Relaxed point defects in Li2GeSe3 (Cc)

Each is one defect in a periodic cell, named by the atoms that it adds and removes. Nearby atoms may have rearranged, and its site needn't be the most stable one. Unless it was free, the lattice is the bulk crystal's, which may come from another functional.

One Se vacancy (Ge8Li16Se23, charge +2), loosely relaxed in r2SCAN+rVV10:
47
Lattice="3.8138 7.0453 -6.397 3.8138 -7.0453 -6.397 -8.5451 0 -6.3774" pbc="T T T"
Ge 1.575 -1.053 -15.539
Se -2.433 -0.638 -13.87
Se 1.338 -0.729 -13.224
Se -0.56 2.726 -13.143
Se -0.778 -4.328 -12.939
Se 5.452 -0.7 -12.835
Ge -0.824 0.488 -12.685
Li 1.534 -3.353 -12.573
Li -2.777 -2.753 -12.592
Li -2.642 4.043 -12.533
Li 3.357 0.656 -12.386
Se -4.457 0.796 -10.411
Se -0.963 -6.498 -10.208
Se 1.771 -2.62 -10.215
Se -0.701 0.406 -10.247
Se 1.638 4.467 -10.175
Se 5.527 -3.106 -10.135
Se -2.789 -2.773 -10.12
Li 5.369 -0.449 -10.125
Se -2.871 4.051 -10.015
Se 3.18 0.845 -9.934
Li -0.374 2.987 -9.728
Li -0.451 -3.652 -9.627
Ge -2.822 -0.549 -9.522
Ge 3.401 -4.002 -9.371
Ge 3.321 3.083 -9.403
Li -4.752 -3.864 -9.123
Li 1.358 -0.512 -8.987
Li -4.814 2.78 -8.994
Se -6.399 -0.805 -7.282
Se -0.204 -4.238 -7.17
Se -2.591 -0.519 -7.058
Se -0.164 2.801 -7.127
Se 3.641 3.058 -6.983
Se 3.634 -3.982 -6.934
Se 1.559 -0.715 -6.561
Li 3.902 0.393 -6.627
Ge -4.708 0.422 -6.361
Li -2.208 -3.06 -6.246
Ge 1.506 -3.007 -6.227
Ge 1.56 4.015 -6.178
Li -0.495 0.605 -5.963
Se 1.633 -3.089 -3.793
Li 1.849 -0.395 -3.593
Se -0.53 0.777 -3.471
Li -2.528 -0.399 -2.538
Li -0.05 0.435 -0.842

One Se vacancy (Ge8Li16Se23, charge -2), loosely relaxed in r2SCAN+rVV10:
47
Lattice="3.8138 7.0453 -6.397 3.8138 -7.0453 -6.397 -8.5451 0 -6.3774" pbc="T T T"
Se -0.28 0.764 -16.723
Li -2.478 -0.334 -16.034
Ge 1.709 -0.302 -15.768
Se -2.616 -0.684 -13.51
Li 1.362 -3.126 -13.068
Se 5.341 -0.754 -13.102
Se 1.165 -0.499 -13.095
Se -0.904 2.784 -13.117
Se -0.833 -4.459 -12.812
Li -4.63 -6.786 -12.741
Li -4.723 0.42 -12.735
Ge -0.869 0.523 -12.562
Li -2.782 -2.96 -12.496
Li 3.306 0.654 -12.419
Li -2.836 4.175 -12.232
Se 1.812 -2.683 -10.445
Se 1.66 4.236 -10.355
Se 5.54 -3.123 -10.18
Se -4.569 0.815 -10.239
Li -0.482 -3.745 -10.08
Se -0.789 0.547 -10.11
Se -2.87 -2.747 -10.028
Se 3.604 0.805 -9.96
Li -0.528 3.132 -9.668
Se -2.68 4.389 -9.745
Ge 3.379 -4.075 -9.504
Ge 3.44 3.05 -9.462
Ge -2.868 -0.523 -9.388
Li 1.512 -0.482 -9.329
Li -4.75 -4.169 -9.217
Li -4.583 2.936 -8.908
Se -0.22 -4.278 -7.366
Se -6.447 -0.881 -7.296
Se 3.571 -4.085 -7.051
Se -0.193 2.755 -7.139
Se -2.615 -0.594 -7.024
Se 3.59 3.039 -7.001
Se 1.573 -0.754 -6.847
Li -2.385 -3.145 -6.58
Ge 1.475 -3.027 -6.376
Ge 1.5 4.019 -6.227
Li -0.498 0.497 -6.13
Ge -4.829 0.185 -5.849
Se 1.664 -2.947 -3.902
Se -0.579 0.713 -3.649
Li 1.779 -0.328 -3.301
Li -2.585 -0.573 -2.786

One Se vacancy (Ge8Li16Se23, charge +1, atomic moments summing to 0.6 μB), loosely relaxed in r2SCAN+rVV10:
47
Lattice="3.8138 7.0453 -6.397 3.8138 -7.0453 -6.397 -8.5451 0 -6.3774" pbc="T T T"
Se -2.509 -0.607 -13.846
Se 1.305 -0.677 -13.177
Se -0.609 2.733 -13.17
Se -0.78 -4.267 -13.067
Se 5.41 -0.672 -12.839
Ge -0.802 0.47 -12.739
Li 1.488 -3.247 -12.576
Li -2.764 -2.75 -12.599
Li -2.634 4.107 -12.533
Li 3.291 0.64 -12.329
Se -4.508 0.732 -10.414
Se -0.911 -6.421 -10.288
Se -0.729 0.391 -10.268
Se 1.764 -2.679 -10.177
Se 1.596 4.439 -10.165
Se 5.54 -3.101 -10.127
Se -2.773 -2.798 -10.12
Li 5.398 -0.454 -10.07
Se -2.797 4.135 -10.078
Se 3.183 0.829 -9.878
Li -0.481 2.942 -9.781
Li -0.449 -3.791 -9.646
Ge -2.832 -0.563 -9.533
Ge 3.422 -4.033 -9.361
Ge 3.297 3.076 -9.387
Li -4.737 -3.918 -9.159
Li -4.673 2.823 -9.114
Li 1.316 -0.542 -9.013
Ge -1.643 5.757 -8.977
Se -6.402 -0.75 -7.267
Se -0.244 -4.252 -7.133
Se -2.609 -0.498 -7.074
Se -0.204 2.835 -7.112
Se 3.614 3.096 -6.967
Se 3.612 -3.985 -6.918
Se 1.525 -0.725 -6.577
Li 3.868 0.419 -6.594
Li -2.27 -3.046 -6.267
Ge -4.707 0.488 -6.335
Ge 1.471 -3.013 -6.219
Ge 1.526 4.044 -6.165
Li -0.526 0.617 -5.969
Se 1.615 -3.089 -3.78
Li 1.852 -0.426 -3.535
Se -0.486 0.748 -3.462
Li -2.548 -0.353 -2.596
Li -0.062 0.433 -0.814

One Se vacancy (Ge8Li16Se23, charge -1, atomic moments summing to 0.7 μB), relaxed in r2SCAN+rVV10:
47
Lattice="3.8138 7.0453 -6.397 3.8138 -7.0453 -6.397 -8.5451 0 -6.3774" pbc="T T T"
Se -0.522 0.731 -16.72
Li -2.675 -0.396 -16.048
Ge 1.405 -0.425 -15.933
Se -2.576 -0.737 -13.523
Se 1.251 -0.408 -13.32
Se 5.34 -0.75 -13.126
Se -0.9 2.794 -13.111
Li 1.422 -3.078 -13.046
Li -4.672 -6.717 -12.781
Se -0.804 -4.42 -12.751
Li -4.668 0.429 -12.749
Ge -0.842 0.521 -12.641
Li -2.808 -2.959 -12.437
Li 3.361 0.69 -12.44
Li -2.864 4.123 -12.257
Se 1.816 -2.665 -10.424
Se 1.64 4.229 -10.366
Se 5.553 -3.108 -10.201
Se -0.717 0.467 -10.179
Se -4.534 0.795 -10.235
Li -0.457 -3.687 -10.012
Se -2.856 -2.77 -9.973
Se 3.522 0.781 -9.98
Se -2.774 4.265 -9.768
Li -0.529 3.077 -9.691
Ge 3.41 -4.045 -9.506
Ge 3.409 3.027 -9.479
Ge -2.826 -0.528 -9.407
Li -4.78 -4.159 -9.195
Li 1.512 -0.513 -9.242
Li -4.7 2.88 -8.874
Se -0.21 -4.219 -7.329
Se -6.391 -0.811 -7.153
Se 3.578 -4.038 -7.057
Se -0.199 2.754 -7.144
Se -2.565 -0.553 -7.01
Se 3.592 3.045 -7.025
Se 1.604 -0.716 -6.782
Li -2.381 -3.13 -6.559
Ge 1.492 -2.987 -6.348
Ge 1.502 4.024 -6.254
Li -0.451 0.534 -6.074
Ge -4.703 0.262 -5.866
Se 1.654 -2.989 -3.881
Se -0.495 0.734 -3.604
Li 1.838 -0.368 -3.261
Li -2.442 -0.615 -2.793

One Li vacancy (Ge8Li15Se24, charge -1), relaxed in r2SCAN+rVV10:
47
Lattice="3.8138 7.0453 -6.397 3.8138 -7.0453 -6.397 -8.5451 0 -6.3774" pbc="T T T"
Se -0.598 0.906 -16.59
Li -2.751 -0.284 -15.98
Ge 1.041 -0.505 -15.868
Se -2.559 -0.808 -13.49
Se 1.246 -0.493 -13.402
Se -0.846 2.741 -13.288
Se 5.407 -0.715 -13.17
Se -0.85 -4.223 -13.119
Li 1.459 -3.1 -12.865
Ge -0.859 0.547 -12.677
Li -4.689 -6.608 -12.643
Li 3.388 0.573 -12.402
Li -2.718 4.103 -12.428
Li -2.844 -2.964 -12.276
Se 1.725 4.24 -10.371
Se 1.639 -2.858 -10.314
Se -4.51 0.75 -10.313
Se -0.644 -6.564 -10.205
Se 5.477 -2.976 -10.222
Se -0.688 0.486 -10.215
Se -2.749 4.269 -9.958
Se 3.431 0.695 -9.927
Se -2.95 -2.811 -9.81
Li -0.598 -3.918 -9.66
Li -0.451 3.13 -9.701
Li -6.581 -0.531 -9.647
Ge 3.414 -4.071 -9.476
Ge -2.786 -0.549 -9.479
Ge 3.452 2.976 -9.507
Li 1.435 -0.631 -9.209
Li -4.743 2.954 -9.198
Se -0.196 2.817 -7.166
Se -0.232 -4.274 -7.136
Se -6.422 -0.689 -7.085
Se 3.584 -4.012 -7.037
Se -2.581 -0.429 -7.011
Se 3.615 3.062 -7.041
Se 1.544 -0.759 -6.734
Li -2.421 -3.122 -6.548
Li 3.85 0.394 -6.466
Ge 1.526 4.071 -6.278
Ge 1.489 -3.023 -6.233
Ge -4.668 0.554 -6.248
Li -0.424 0.619 -6.041
Se 1.784 -3.197 -3.825
Se -0.31 0.724 -3.588
Li -2.297 -0.6 -2.846

One Ge vacancy (Ge7Li16Se24, charge -4), loosely relaxed in r2SCAN+rVV10:
47
Lattice="3.8138 7.0453 -6.397 3.8138 -7.0453 -6.397 -8.5451 0 -6.3774" pbc="T T T"
Se -0.642 0.705 -16.716
Ge 1.166 -0.532 -15.867
Se -2.656 -0.474 -13.535
Se 1.209 -0.522 -13.364
Se 5.455 -0.716 -13.06
Se -0.694 2.82 -13.032
Li -4.427 -6.768 -12.904
Se -0.869 -4.281 -12.878
Li 1.227 -3.106 -12.822
Li -2.699 -2.798 -12.615
Ge -0.803 0.55 -12.591
Li 3.355 0.698 -12.57
Li -4.759 0.33 -12.52
Li -2.875 3.953 -12.402
Li -0.656 -4.108 -10.332
Se 1.681 -2.713 -10.312
Se 1.697 4.253 -10.252
Se 5.489 -3.088 -10.182
Se -0.654 0.427 -10.174
Se -4.387 0.883 -10.18
Se -2.953 -2.736 -10.131
Se 3.517 0.856 -10.055
Se -2.872 4.229 -9.931
Li 5.753 -0.405 -9.709
Li -0.541 3.11 -9.731
Ge 3.342 -4.057 -9.466
Ge -2.785 -0.587 -9.286
Ge 3.448 3.071 -9.326
Li -4.747 -4.121 -9.114
Li 1.581 -0.551 -9.127
Li -4.672 2.938 -8.815
Se -6.457 -1.242 -7.523
Se -0.161 -4.251 -7.395
Se 3.666 -4.091 -7.081
Se -0.333 2.911 -7.129
Se -2.485 -0.554 -7.023
Se 3.44 2.864 -6.891
Se 1.683 -0.839 -6.683
Li -2.158 -3.012 -6.515
Li -0.371 0.532 -6.239
Ge 1.444 4.063 -6.215
Ge 1.506 -3.171 -6.087
Se -4.511 0.313 -3.852
Se -0.493 0.763 -3.71
Se 1.671 -2.711 -3.359
Li 1.871 -0.06 -3.273
Li -2.446 -0.538 -2.743

One Ge vacancy (Ge7Li16Se24, charge -3, atomic moments summing to 0.6 μB), loosely relaxed in r2SCAN+rVV10:
47
Lattice="3.8138 7.0453 -6.397 3.8138 -7.0453 -6.397 -8.5451 0 -6.3774" pbc="T T T"
Se -0.771 0.679 -16.794
Ge 1.089 -0.456 -15.957
Se -2.564 -0.738 -13.475
Se 1.25 -0.514 -13.44
Se 5.316 -0.73 -13.178
Se -0.794 2.748 -13.065
Se -0.791 -4.295 -12.717
Li 1.399 -3.112 -12.721
Li -4.655 0.334 -12.615
Ge -0.787 0.485 -12.604
Li 3.325 0.737 -12.517
Li -2.826 -2.98 -12.402
Li -2.904 3.996 -12.404
Se -0.82 -6.533 -10.488
Se 1.756 -2.623 -10.27
Se 1.675 4.254 -10.314
Se 5.512 -3.078 -10.201
Se -0.602 0.386 -10.186
Se -4.325 0.888 -10.233
Li -0.535 -3.919 -10.014
Se -2.904 -2.775 -9.955
Se 3.541 0.895 -10.019
Se -2.832 4.272 -9.922
Li -0.519 3.069 -9.731
Li 5.711 -0.446 -9.602
Ge 3.385 -4.039 -9.463
Ge -2.742 -0.559 -9.28
Ge 3.432 3.12 -9.333
Li -4.809 -4.17 -9.146
Li 1.635 -0.485 -9.04
Li -4.618 2.865 -8.784
Se -6.462 -1.202 -7.563
Se -0.16 -4.233 -7.376
Se 3.658 -4.142 -7.079
Se -0.312 2.827 -7.129
Se -2.493 -0.466 -7.011
Se 3.436 2.911 -6.904
Li -2.233 -2.983 -6.622
Se 1.736 -0.844 -6.604
Li -0.336 0.483 -6.203
Ge 1.42 4.065 -6.242
Ge 1.522 -3.187 -6.046
Se -0.509 0.779 -3.693
Li 1.885 -0.097 -3.479
Se 1.674 -2.676 -3.319
Li -2.545 -0.487 -2.9
Li 0.132 0.209 -0.299

One interstitial Se atom (Ge8Li16Se25, charge -2), loosely relaxed in r2SCAN+rVV10:
49
Lattice="3.8138 7.0453 -6.397 3.8138 -7.0453 -6.397 -8.5451 0 -6.3774" pbc="T T T"
Se -0.505 0.784 -16.587
Ge 1.197 -0.565 -15.836
Se -2.482 -0.751 -13.595
Se 1.392 -0.45 -13.367
Se 5.352 -0.81 -13.205
Se -0.794 2.752 -13.065
Se -0.694 -4.124 -13.022
Li 1.497 -2.949 -12.802
Ge -0.758 0.484 -12.671
Li -3.008 4.133 -12.687
Li -2.827 -2.923 -12.491
Li 3.595 0.856 -12.243
Se 5.593 2.316 -11.2
Se 5.491 -3.024 -10.281
Se 1.698 -2.624 -10.337
Se -4.45 0.806 -10.34
Se 1.738 3.988 -10.341
Se -0.68 0.338 -10.19
Li -0.569 -3.875 -10.108
Se -2.719 4.256 -10.069
Se -2.997 -2.833 -10.033
Li 5.71 -0.376 -9.799
Li -0.493 3.003 -9.769
Ge 3.406 -4.012 -9.668
Se 3.281 0.527 -9.672
Ge -2.838 -0.592 -9.5
Ge 3.56 2.886 -9.342
Li -5.108 -3.969 -9.18
Li -4.661 2.994 -9.132
Li 1.327 -0.666 -8.82
Se -0.349 -4.216 -7.583
Se 3.688 -3.969 -7.327
Se -0.373 2.822 -7.179
Se -6.446 -0.467 -7.09
Se -2.648 -0.535 -7.055
Se 3.324 2.703 -6.793
Ge 1.494 -3.286 -6.542
Li 3.796 0.18 -6.503
Li -2.316 -3.169 -6.437
Li 3.695 -6.465 -6.296
Se 1.517 -0.969 -6.337
Ge 1.441 3.973 -6.305
Ge -4.647 0.623 -6.184
Li -0.511 0.562 -6.201
Se -4.305 0.423 -3.778
Se -0.467 0.788 -3.771
Li 1.835 -0.325 -3.563
Li -2.188 -0.82 -2.889
Se 1.361 -2.494 -2.452

One interstitial Li atom (Ge8Li17Se24, charge +1), relaxed in r2SCAN+rVV10:
49
Lattice="3.8138 7.0453 -6.397 3.8138 -7.0453 -6.397 -8.5451 0 -6.3774" pbc="T T T"
Se -0.683 0.773 -16.637
Ge 1.027 -0.518 -15.789
Se -2.607 -0.766 -13.501
Se 1.25 -0.483 -13.326
Se -0.958 -4.213 -12.996
Se -0.714 2.757 -13.013
Li 1.432 -3.181 -12.87
Li -4.58 -6.639 -12.761
Li -4.756 0.313 -12.73
Ge -0.89 0.471 -12.601
Li 3.675 0.41 -12.549
Li -2.781 4.047 -12.298
Li -2.948 -2.905 -12.249
Li 1.656 2.049 -11.77
Se 1.695 4.181 -10.385
Se 1.654 -2.845 -10.328
Se -4.524 0.834 -10.262
Se 5.464 -3.011 -10.174
Se -0.69 0.516 -10.158
Se -0.686 -6.563 -10.121
Se 3.341 0.738 -10.08
Se -2.787 -2.682 -9.772
Se -2.797 4.26 -9.825
Li -0.508 -3.939 -9.704
Li 5.677 -0.39 -9.67
Li -0.496 3.18 -9.584
Li -6.615 -0.388 -9.548
Ge 3.386 -4.072 -9.446
Ge -2.806 -0.397 -9.366
Ge 3.427 2.977 -9.42
Li 1.434 -0.665 -9.198
Li -4.755 -4.095 -9.09
Li -4.808 2.997 -9.062
Se -0.274 -4.32 -7.127
Li -2.344 -2.807 -7.074
Se -6.324 -0.819 -7.063
Se -0.172 2.776 -7.114
Se 3.537 -4.023 -6.985
Se 3.633 2.906 -6.993
Se -2.548 -0.247 -6.945
Se 1.801 6.197 -6.829
Se 1.511 -0.785 -6.749
Ge 1.455 -3.033 -6.232
Ge -4.716 0.564 -6.164
Ge 1.567 3.986 -6.225
Li -0.339 0.636 -5.931
Se 1.671 -3.043 -3.784
Se -0.342 0.715 -3.497
Li -2.343 -0.658 -2.869

One interstitial Ge atom (Ge9Li16Se24, charge +2), loosely relaxed in r2SCAN+rVV10:
49
Lattice="3.8138 7.0453 -6.397 3.8138 -7.0453 -6.397 -8.5451 0 -6.3774" pbc="T T T"
Se -0.566 0.814 -16.749
Li -2.709 -0.363 -16.162
Ge 1.054 -0.558 -15.861
Se -2.627 -0.715 -13.613
Se 1.233 -0.533 -13.408
Se -0.72 2.792 -13.096
Se -0.975 -4.268 -12.967
Li -4.531 -6.682 -12.851
Li 1.411 -3.222 -12.862
Ge -0.89 0.456 -12.686
Li 3.653 0.32 -12.553
Li -3.011 -2.897 -12.422
Li -2.783 4.061 -12.297
Ge 1.633 2.085 -11.724
Se 1.543 -2.895 -10.3
Se -4.517 0.922 -10.303
Se 1.724 4.163 -10.289
Se -0.63 -6.676 -10.187
Li -0.701 -4.046 -10.163
Se 5.389 -2.979 -10.166
Se -0.662 0.527 -10.241
Se 3.461 0.728 -10.005
Se -2.873 -2.622 -9.948
Se -2.861 4.219 -9.855
Li -6.563 -0.344 -9.594
Ge 3.321 -4.081 -9.466
Ge -2.805 -0.348 -9.464
Li -0.566 3.196 -9.539
Ge 3.508 2.964 -9.292
Li -4.751 -4.095 -9.18
Li 1.453 -0.677 -9.237
Li -4.892 3.031 -9.029
Li -2.434 -2.786 -7.413
Se -0.367 -4.323 -7.121
Se -6.281 -0.88 -7.143
Se -0.18 2.76 -7.108
Se 3.437 -4.068 -7.006
Se -2.511 -0.276 -7.036
Se 3.642 2.875 -6.904
Se 1.469 -0.787 -6.778
Se 1.822 6.178 -6.819
Li 3.771 0.278 -6.35
Ge 1.419 -3.009 -6.207
Ge -4.676 0.486 -6.226
Ge 1.545 3.972 -6.206
Li -0.374 0.625 -5.937
Se 1.659 -3.006 -3.771
Se -0.3 0.711 -3.51
Li -2.29 -0.568 -2.844

One interstitial Ge atom (Ge9Li16Se24, charge +3, atomic moments summing to 0.7 μB), loosely relaxed in r2SCAN+rVV10:
49
Lattice="3.8138 7.0453 -6.397 3.8138 -7.0453 -6.397 -8.5451 0 -6.3774" pbc="T T T"
Se -0.573 0.863 -16.741
Ge 1.043 -0.517 -15.861
Se -2.609 -0.658 -13.677
Se 1.257 -0.484 -13.376
Se -0.999 -4.276 -12.983
Se -0.568 2.781 -12.991
Li -4.493 -6.689 -12.852
Li 1.403 -3.227 -12.85
Li -4.756 0.226 -12.674
Li 3.72 0.295 -12.657
Ge -0.877 0.426 -12.641
Li -3.015 -2.842 -12.468
Li -2.77 4.056 -12.253
Ge 1.764 2.177 -11.815
Li -0.78 -4.035 -10.294
Se 1.498 -2.935 -10.266
Se -4.505 0.975 -10.299
Se 1.707 4.097 -10.273
Se -0.645 -6.65 -10.192
Se 5.352 -2.981 -10.157
Se -0.678 0.517 -10.211
Se 3.295 0.752 -10.108
Se -2.916 -2.581 -9.994
Li 5.818 -0.376 -9.907
Se -2.893 4.255 -9.803
Li -6.541 -0.332 -9.614
Ge 3.299 -4.102 -9.454
Li -0.618 3.162 -9.528
Ge -2.83 -0.321 -9.443
Li 1.375 -0.738 -9.183
Ge 3.509 2.955 -9.247
Li -4.72 -4.071 -9.118
Li -4.93 3.062 -9.023
Li -2.373 -2.73 -7.523
Se -0.337 -4.302 -7.161
Se -6.264 -0.922 -7.157
Se -0.187 2.728 -7.099
Se 3.45 -4.072 -6.992
Se -2.509 -0.264 -7.023
Se 3.651 2.809 -6.879
Se 1.887 6.109 -6.854
Se 1.483 -0.784 -6.724
Ge 1.468 -3.004 -6.165
Ge -4.691 0.477 -6.236
Ge 1.536 3.928 -6.187
Li -0.379 0.616 -5.887
Se 1.663 -3.043 -3.729
Se -0.297 0.689 -3.46
Li -2.326 -0.553 -2.862

Se in place of one Li atom (Ge8Li15Se25, charge +1), loosely relaxed in r2SCAN+rVV10:
48
Lattice="3.8138 7.0453 -6.397 3.8138 -7.0453 -6.397 -8.5451 0 -6.3774" pbc="T T T"
Se -0.642 0.627 -16.737
Ge 1.176 -0.688 -15.826
Se -2.568 -0.792 -13.572
Se 1.256 -0.529 -13.414
Se -0.802 2.713 -13.365
Se -0.802 -4.213 -13.099
Se 5.135 -0.816 -13.07
Li 1.494 -3.136 -12.792
Ge -0.873 0.503 -12.724
Se -4.711 6.649 -12.528
Li -2.814 -2.919 -12.378
Li 3.257 0.762 -12.375
Li -2.75 4.024 -12.448
Se -4.471 0.755 -10.363
Se 1.745 -2.716 -10.312
Se -0.668 0.527 -10.286
Se 1.621 4.29 -10.336
Se -0.673 -6.521 -10.173
Se 5.531 -3.065 -10.176
Se -2.684 4.145 -9.987
Se -2.683 -2.74 -9.935
Se 3.407 0.78 -9.944
Li -0.4 -3.823 -9.655
Li 5.619 -0.454 -9.671
Li -0.408 3.069 -9.6
Ge -2.739 -0.477 -9.495
Ge 3.361 3.042 -9.484
Li -4.764 -3.961 -9.417
Ge 3.404 -4.004 -9.361
Li 1.428 -0.538 -9.177
Li -4.705 2.905 -9.167
Se -0.215 -4.183 -7.166
Se -6.117 -0.821 -7.169
Se -0.25 2.704 -7.112
Se 3.56 -3.852 -6.958
Se -2.5 -0.453 -7.034
Se 3.577 3.071 -7.037
Se 1.471 -0.609 -6.72
Li -2.384 -3.099 -6.492
Li 3.819 0.395 -6.542
Ge 1.472 -2.875 -6.283
Ge -4.523 0.589 -6.229
Ge 1.46 3.918 -6.196
Li -0.486 0.609 -5.858
Se 1.615 -2.942 -3.826
Se -0.386 0.772 -3.417
Li 1.888 -0.324 -3.348
Li -2.35 -0.568 -2.777

Se in place of one Li atom (Ge8Li15Se25, charge +3), relaxed in r2SCAN+rVV10:
48
Lattice="3.8138 7.0453 -6.397 3.8138 -7.0453 -6.397 -8.5451 0 -6.3774" pbc="T T T"
Se -0.552 0.933 -16.678
Ge 1.196 -0.526 -15.743
Se -2.508 -0.726 -13.706
Se 1.338 -0.573 -13.334
Se -0.834 -4.225 -12.992
Se -0.591 2.698 -13.005
Se 5.49 -0.686 -12.82
Li 1.498 -3.22 -12.714
Li -2.92 -2.904 -12.577
Ge -0.795 0.306 -12.628
Li -2.783 4.167 -12.488
Li 3.407 0.636 -12.31
Se -4.467 0.831 -10.433
Se 1.688 -2.697 -10.276
Se -0.616 -6.609 -10.191
Se -0.69 0.469 -10.208
Se 1.588 4.348 -10.175
Se 5.493 -3.082 -10.112
Se -2.637 -2.74 -10.029
Li 5.606 -0.396 -10.017
Se -2.938 4.359 -10.03
Se 3.324 0.746 -9.851
Li -0.307 -4.057 -9.691
Li -0.576 3.25 -9.484
Ge 3.366 -4.016 -9.433
Ge -2.836 -0.375 -9.421
Ge 3.275 2.993 -9.376
Se -4.583 -4.019 -9.073
Li 1.402 -0.58 -9.066
Li -4.771 2.909 -9.061
Li 1.405 6.481 -8.909
Se -0.316 -4.282 -7.164
Se -6.338 -0.737 -7.247
Se -0.165 2.809 -7.058
Se 3.511 -3.99 -6.988
Se -2.59 -0.417 -7.025
Se 3.623 3.059 -6.971
Li 3.815 0.404 -6.705
Se 1.481 -0.715 -6.62
Ge 1.399 -3 -6.328
Ge -4.706 0.54 -6.255
Li -2.155 -2.924 -6.24
Ge 1.556 4.046 -6.143
Li -0.486 0.638 -5.926
Se 1.492 -2.979 -3.869
Li 1.867 -0.292 -3.492
Se -0.501 0.749 -3.47
Li -0.031 0.447 -0.842

Se in place of one Li atom (Ge8Li15Se25, charge -1), loosely relaxed in r2SCAN+rVV10:
48
Lattice="3.8138 7.0453 -6.397 3.8138 -7.0453 -6.397 -8.5451 0 -6.3774" pbc="T T T"
Se -0.27 0.914 -16.731
Ge 1.217 -0.611 -15.96
Li -2.475 0.469 -15.64
Se -2.078 2.849 -14.664
Se -2.37 -0.93 -13.543
Se 1.47 -0.644 -13.455
Se 5.396 -0.698 -13.237
Se -0.946 -4.175 -13.067
Li -4.447 0.511 -12.98
Se -0.697 2.528 -12.769
Li -4.638 -6.734 -12.728
Li 1.35 -3.138 -12.746
Li -2.884 4.152 -12.616
Ge -0.613 0.191 -12.544
Li 3.479 0.665 -12.471
Li -3.028 -3.023 -12.222
Se -4.222 0.931 -10.425
Se 1.425 4.075 -10.38
Se 1.53 -3.022 -10.253
Se 5.32 -2.921 -10.215
Se -0.441 0.198 -10.121
Se -2.81 4.202 -10.1
Se 3.63 0.751 -9.998
Li -6.362 -0.283 -9.762
Li -0.767 -4.017 -9.73
Se -3.092 -2.776 -9.74
Li -0.638 2.884 -9.614
Ge 3.376 -4.17 -9.496
Ge -2.704 -0.54 -9.461
Ge 3.271 3.002 -9.536
Li 1.792 -0.774 -9.303
Li -4.848 3.066 -9.167
Se -0.391 -4.183 -7.195
Se -6.276 -0.656 -7.224
Se -0.381 2.847 -7.099
Se 3.449 3.113 -7.067
Se 3.45 -4.105 -7.034
Se -2.482 -0.3 -7.028
Se 1.711 -0.703 -6.86
Li -2.479 -2.914 -6.714
Ge 1.382 -2.957 -6.396
Ge 1.379 4.1 -6.281
Ge -4.613 0.593 -6.245
Li -0.249 0.624 -6.083
Se 1.394 -2.832 -3.98
Se -4.285 0.408 -3.832
Se -0.201 0.633 -3.621
Li -2.168 -0.747 -2.919

Se in place of one Li atom (Ge8Li15Se25, charge -3), loosely relaxed in r2SCAN+rVV10:
48
Lattice="3.8138 7.0453 -6.397 3.8138 -7.0453 -6.397 -8.5451 0 -6.3774" pbc="T T T"
Se -0.75 0.747 -16.672
Ge 0.897 -0.572 -15.818
Li -2.793 -0.305 -15.823
Se -1.01 2.704 -13.536
Se -2.546 -0.878 -13.419
Se 1.179 -0.523 -13.406
Se 5.357 -0.819 -13.316
Se -1.014 -4.325 -13.031
Li 1.301 -3.195 -12.943
Ge -0.874 0.594 -12.668
Li 3.389 0.436 -12.408
Li -2.84 3.956 -12.397
Li -2.914 -2.914 -12.051
Se -4.325 1.062 -10.489
Se 1.652 4.25 -10.494
Se 1.561 -3.06 -10.364
Se -0.2 0.828 -10.406
Se 5.353 -2.898 -10.206
Se -0.849 -6.527 -10.003
Se -4.148 -2.738 -9.93
Se 3.447 0.549 -9.931
Se -2.873 4.187 -9.902
Se -1.984 -1.819 -9.777
Li -0.492 3.268 -9.711
Li -0.627 -3.958 -9.551
Li -5.843 -0.735 -9.553
Ge 3.234 2.843 -9.483
Ge 3.382 -4.146 -9.435
Li 1.423 -0.791 -9.305
Ge -2.405 0.566 -9.069
Li -4.96 2.973 -9.129
Se -0.298 2.746 -7.165
Se -0.331 -4.389 -7.098
Se 3.504 -3.982 -6.991
Se -6.442 -0.769 -7.025
Se 3.478 2.856 -6.99
Se 1.401 -0.807 -6.809
Li -2.602 -3.181 -6.697
Li 3.793 -6.682 -6.39
Se -2.694 -0.624 -6.39
Li 3.789 0.175 -6.383
Ge 1.447 3.998 -6.272
Ge 1.355 -3.058 -6.226
Ge -4.724 0.448 -6.041
Li -0.528 0.571 -5.902
Se 1.53 -3.221 -3.825
Se -0.076 0.666 -3.459
Li -2.291 -0.547 -3.039

Se in place of one Li atom (Ge8Li15Se25, charge +2, atomic moments summing to 0.6 μB), loosely relaxed in r2SCAN+rVV10:
48
Lattice="3.8138 7.0453 -6.397 3.8138 -7.0453 -6.397 -8.5451 0 -6.3774" pbc="T T T"
Se -0.79 0.369 -16.872
Ge 1.146 -0.729 -15.931
Se -2.657 -0.673 -13.597
Se 1.174 -0.603 -13.508
Se -0.663 2.714 -13.469
Se -0.71 -4.137 -13.149
Se 5.078 -0.797 -12.992
Li 1.615 -3.163 -12.802
Ge -0.9 0.537 -12.774
Li -2.558 4.021 -12.538
Li -2.642 -2.791 -12.368
Li 3.054 0.727 -12.269
Se -4.536 0.725 -10.356
Se 1.817 -2.7 -10.307
Se -0.7 0.525 -10.322
Se 1.687 4.351 -10.337
Se -0.767 -6.439 -10.208
Se 5.581 -3.118 -10.114
Se -2.523 4.104 -10.078
Se -2.657 -2.76 -9.923
Se 3.276 0.796 -9.825
Li 5.442 -0.518 -9.727
Li -4.661 -4.239 -9.559
Li -0.358 -3.762 -9.63
Ge -2.776 -0.489 -9.545
Li -0.279 3.037 -9.531
Ge 3.364 3.065 -9.417
Ge 3.445 -3.968 -9.281
Li -4.558 2.908 -9.223
Li 1.313 -0.561 -9.077
Se -0.115 -4.327 -7.158
Se -6.235 -0.703 -7.17
Se -2.589 -0.477 -7.052
Se -0.125 2.616 -7.028
Se 3.657 3.181 -6.982
Se 3.663 -3.664 -6.899
Se 1.335 -0.67 -6.599
Li 3.717 0.482 -6.561
Li -2.273 -3.139 -6.511
Ge 1.452 -2.94 -6.191
Ge -4.531 0.682 -6.242
Ge 1.527 3.933 -6.132
Li -0.626 0.544 -5.674
Se 1.685 -3.069 -3.766
Li 1.844 -0.438 -3.522
Se -0.428 0.745 -3.135
Li -2.554 -0.573 -2.72
Se -0.001 0.068 -0.181
